Relaxed crystal structures

C26H26O2N10S14 (P-1), relaxed in HSE06+D3:
{"group": "P-1", "cell": {"a": 5.022, "b": 11.279, "c": 18.072, "alpha": 77.54, "beta": 87.12, "gamma": 95.1}, "sites": [["C", "2i", -0.2932, -0.0012, 0.0878], ["C", "2i", -0.1476, 0.104, 0.0459], ["N", "2i", -0.2155, -0.1019, 0.0643], ["C", "2i", 0.0224, 0.063, -0.0059], ["H", "2i", -0.1602, 0.1957, 0.0527], ["H", "2i", -0.3034, -0.1879, 0.0829], ["S", "2i", -0.5489, -0.0232, 0.1598], ["C", "2i", -0.6024, 0.1316, 0.1587], ["H", "2i", -0.5967, 0.1835, 0.1003], ["H", "2i", -0.8051, 0.1296, 0.1837], ["S", "2i", -0.3664, 0.2135, 0.2069], ["C", "2i", -0.4742, 0.1415, 0.304], ["H", "2i", -0.4953, 0.0428, 0.309], ["H", "2i", -0.3116, 0.1635, 0.3381], ["C", "2i", -0.73, 0.186, 0.3303], ["H", "2i", -0.698, 0.2827, 0.3309], ["H", "2i", -0.8881, 0.1742, 0.2925], ["S", "2i", -0.8685, 0.1032, 0.4227], ["C", "2i", -0.6112, 0.14, 0.4826], ["H", "2i", -0.6931, 0.0999, 0.5405], ["H", "2i", -0.4291, 0.0988, 0.4722], ["S", "2i", -0.5005, 0.2978, 0.4725], ["C", "2i", -0.8032, 0.3544, 0.4997], ["H", "2i", -0.757, 0.4521, 0.4938], ["H", "2i", 0.0411, 0.3382, 0.4622], ["S", "2i", 0.0461, 0.2841, 0.5934], ["C", "2i", -0.7323, 0.3439, 0.6487], ["N", "2i", -0.5369, 0.431, 0.6234], ["N", "2i", -0.4033, 0.4624, 0.6794], ["C", "2i", -0.4942, 0.4003, 0.7466], ["S", "2i", -0.7602, 0.2929, 0.7459], ["C", "2i", -0.3909, 0.4213, 0.8166], ["N", "2i", -0.4984, 0.3556, 0.8798], ["C", "2i", -0.4257, 0.3752, 0.9498], ["N", "2i", -0.1738, 0.4312, 0.9563], ["C", "2i", -0.0436, 0.5036, 0.9001], ["S", "2i", -0.1295, 0.5374, 0.8064], ["O", "2i", -0.5808, 0.34, 0.0051], ["H", "2i", 0.1444, 0.5526, 0.9088]]}
